Relaxed crystal structures

Y3P (Pnma), relaxed in r2SCAN:
{"group": "Pnma", "cell": {"a": 7.287, "b": 9.258, "c": 6.331}, "sites": [["Y", "4c", 0.0276, 0.25, 0.1504], ["Y", "8d", 0.1744, 0.0542, 0.651], ["P", "4c", 0.3688, 0.25, 0.9303]]}

Ca3P (Pnma), relaxed in r2SCAN:
{"group": "Pnma", "cell": {"a": 7.461, "b": 10.032, "c": 6.628}, "sites": [["Ca", "4c", 0.048, 0.25, 0.1644], ["Ca", "8d", 0.1702, 0.0705, 0.6751], ["P", "4c", 0.3785, 0.25, 0.933]]}

V3P (I-4), relaxed in r2SCAN:
{"group": "I-4", "cell": {"a": 9.307, "c": 4.703}, "sites": [["V", "8g", 0.0814, 0.0935, 0.238], ["V", "8g", 0.3545, 0.0127, 0.9894], ["V", "8g", 0.1941, 0.2183, 0.7565], ["P", "8g", 0.29, 0.0246, 0.4887]]}

Sc3P (Pnma), relaxed in PBE:
{"group": "Pnma", "cell": {"a": 6.812, "b": 8.416, "c": 5.746}, "sites": [["Sc", "4c", 0.0271, 0.25, 0.1381], ["Sc", "8d", 0.1763, 0.0503, 0.65], ["P", "4c", 0.3756, 0.25, 0.9288]]}
